Relaxed structures: Fm-3m HfN(100) on P-3m1 HfSe2(0001)

6 cells of HfN(100) on 5 of HfSe2(0001), with [01-1] along [1-100]; the film is strained by +1.9% and −2.0% in the plane and +0.2% along its normal. The learned potential PET-MAD placed the film on the substrate, for up to three pairs of terminations. DFT then relaxed up to 6 Å on each side of the interface, with the rest of the substrate held and the rest of the film rigid, and the same atoms of each slab alone.

The interface (56 Hf, 36 N and 40 Se atoms), relaxed in r2SCAN+rVV10:
132
Lattice="0 6.5034 0 -9.3869 -3.2517 0 0 0 50.4" pbc="T T F"
Se -7.512 -2.169 7.283
Se -5.635 1.083 7.283
Se -1.88 1.083 7.283
Se -3.757 4.334 7.283
Se -0.003 4.334 7.283
Hf -7.514 -0.006 8.837
Hf -3.759 -0.006 8.837
Hf -5.636 3.245 8.837
Hf -1.881 3.245 8.837
Hf -0.004 6.497 8.837
Se -5.634 -1.082 10.388
Se -7.511 2.17 10.388
Se -3.756 2.17 10.388
Se -0.002 2.17 10.388
Se -1.879 5.422 10.388
Se -7.51 -2.168 13.495
Se -5.632 1.084 13.495
Se -1.877 1.084 13.495
Se -3.755 4.336 13.495
Se 0 4.336 13.495
Hf -7.51 0 15.05
Hf -3.755 0 15.05
Hf 0 0 15.05
Hf -5.632 3.252 15.05
Hf -1.877 3.252 15.05
Se -5.632 -1.084 16.605
Se -7.51 2.168 16.605
Se -3.755 2.168 16.605
Se 0 2.168 16.605
Se -1.877 5.419 16.605
Se -7.51 -2.168 19.685
Se -5.632 1.084 19.685
Se -1.877 1.084 19.685
Se -3.755 4.336 19.685
Se 0 4.336 19.685
Hf -7.51 0 21.24
Hf -3.755 0 21.24
Hf 0 0 21.24
Hf -5.632 3.252 21.24
Hf -1.877 3.252 21.24
Se -5.632 -1.084 22.795
Se -7.51 2.168 22.795
Se -3.755 2.168 22.795
Se 0 2.168 22.795
Se -1.877 5.419 22.795
Se -7.52 -2.166 25.864
Se -5.634 1.113 25.855
Se -1.866 1.091 25.857
Se -3.783 4.345 25.855
Se -0.014 4.367 25.856
Hf -7.525 0.016 27.356
Hf -3.761 0.014 27.367
Hf -0.007 0.01 27.418
Hf -5.659 3.261 27.41
Hf -1.902 3.266 27.363
Se -5.663 -1.062 28.989
Se -7.519 2.148 29.047
Se -3.733 2.165 29.008
Se -0.001 2.194 28.989
Se -1.926 5.413 29.014
Hf -9.146 -1.065 31.741
Hf -6.002 -1.065 31.74
Hf -9.126 2.189 31.73
Hf -6.028 2.188 31.729
Hf -2.902 2.186 31.73
Hf -2.86 5.438 31.729
N -7.575 0.534 31.793
N -4.448 0.551 31.782
N -1.317 0.574 31.78
N -7.575 3.837 31.786
N -4.446 3.823 31.78
N -1.315 3.8 31.784
N -9.14 -1.063 33.915
N -6.009 -1.063 33.913
N -9.14 2.188 33.866
N -6.01 2.188 33.868
N -2.881 2.188 33.892
N -2.882 5.44 33.889
Hf -7.575 0.556 34.035
Hf -4.446 0.561 34.031
Hf -1.318 0.567 34.032
Hf -7.574 3.821 34.035
Hf -4.444 3.817 34.032
Hf -1.318 3.811 34.032
Hf -9.142 -1.064 36.206
Hf -6.008 -1.065 36.205
Hf -9.137 2.189 36.192
Hf -6.013 2.19 36.193
Hf -2.887 2.189 36.199
Hf -2.876 5.439 36.197
N -7.575 0.559 36.301
N -4.447 0.56 36.299
N -1.318 0.564 36.299
N -7.575 3.818 36.301
N -4.446 3.816 36.3
N -1.317 3.812 36.3
N -9.14 -1.063 38.493
N -6.011 -1.063 38.493
Hf -7.575 0.563 38.493
Hf -4.446 0.563 38.493
Hf -1.317 0.563 38.493
N -9.14 2.189 38.493
N -6.011 2.189 38.493
N -2.882 2.189 38.493
Hf -7.575 3.815 38.493
Hf -4.446 3.815 38.493
Hf -1.317 3.815 38.493
N -2.882 5.441 38.493
Hf -9.138 -1.064 40.743
Hf -6.009 -1.064 40.743
Hf -9.138 2.188 40.743
Hf -6.009 2.187 40.743
Hf -2.88 2.187 40.743
Hf -2.88 5.439 40.743
N -7.572 0.562 40.765
N -4.443 0.562 40.765
N -1.314 0.562 40.765
N -7.572 3.814 40.765
N -4.443 3.814 40.765
N -1.314 3.814 40.765
Hf -7.57 0.562 42.904
Hf -4.441 0.562 42.904
Hf -1.312 0.562 42.904
Hf -7.57 3.814 42.904
Hf -4.441 3.814 42.904
Hf -1.312 3.814 42.904
N -9.133 -1.064 43.102
N -6.004 -1.064 43.102
N -9.133 2.188 43.102
N -6.004 2.188 43.102
N -2.875 2.188 43.102
N -2.875 5.44 43.102

The strained slab of Fm-3m HfN(100) alone (36 Hf and 36 N atoms), relaxed in r2SCAN+rVV10:
72
Lattice="0 6.5034 0 -9.3869 -3.2517 0 0 0 25.6" pbc="T T F"
N -7.576 0.571 7.103
N -4.447 0.572 7.103
N -1.318 0.572 7.103
N -7.576 3.824 7.103
N -4.447 3.823 7.103
N -1.318 3.823 7.103
Hf -9.141 -1.054 7.285
Hf -6.011 -1.054 7.285
Hf -9.141 2.198 7.285
Hf -6.012 2.198 7.285
Hf -2.883 2.198 7.285
Hf -2.882 5.449 7.285
N -9.141 -1.054 9.381
N -6.012 -1.054 9.381
N -9.141 2.198 9.381
N -6.011 2.198 9.381
N -2.882 2.198 9.381
N -2.883 5.449 9.382
Hf -7.576 0.572 9.468
Hf -4.447 0.572 9.468
Hf -1.318 0.571 9.468
Hf -7.576 3.823 9.468
Hf -4.447 3.824 9.468
Hf -1.318 3.824 9.468
Hf -9.141 -1.054 11.622
Hf -6.012 -1.054 11.622
Hf -9.141 2.198 11.621
Hf -6.012 2.198 11.621
Hf -2.883 2.198 11.622
Hf -2.883 5.45 11.621
N -7.577 0.572 11.732
N -4.447 0.572 11.732
N -1.318 0.572 11.732
N -7.576 3.824 11.732
N -4.447 3.824 11.732
N -1.318 3.824 11.732
N -9.141 -1.054 13.924
N -6.012 -1.054 13.924
Hf -7.577 0.572 13.924
Hf -4.447 0.572 13.924
Hf -1.319 0.572 13.924
N -9.141 2.198 13.924
N -6.012 2.198 13.924
N -2.883 2.198 13.924
Hf -7.577 3.824 13.924
Hf -4.447 3.824 13.924
Hf -1.319 3.824 13.924
N -2.883 5.45 13.924
Hf -9.139 -1.055 16.174
Hf -6.01 -1.055 16.174
N -7.573 0.572 16.196
N -4.444 0.572 16.196
N -1.315 0.572 16.196
Hf -9.139 2.197 16.174
Hf -6.01 2.197 16.174
Hf -2.881 2.197 16.174
N -7.573 3.823 16.196
N -4.444 3.823 16.196
N -1.315 3.823 16.196
Hf -2.881 5.448 16.174
Hf -7.571 0.572 18.334
Hf -4.442 0.572 18.334
Hf -1.313 0.572 18.334
Hf -7.571 3.823 18.334
Hf -4.442 3.823 18.334
Hf -1.313 3.823 18.334
N -9.135 -1.055 18.533
N -6.006 -1.055 18.533
N -9.135 2.197 18.533
N -6.006 2.197 18.533
N -2.877 2.197 18.533
N -2.877 5.449 18.533
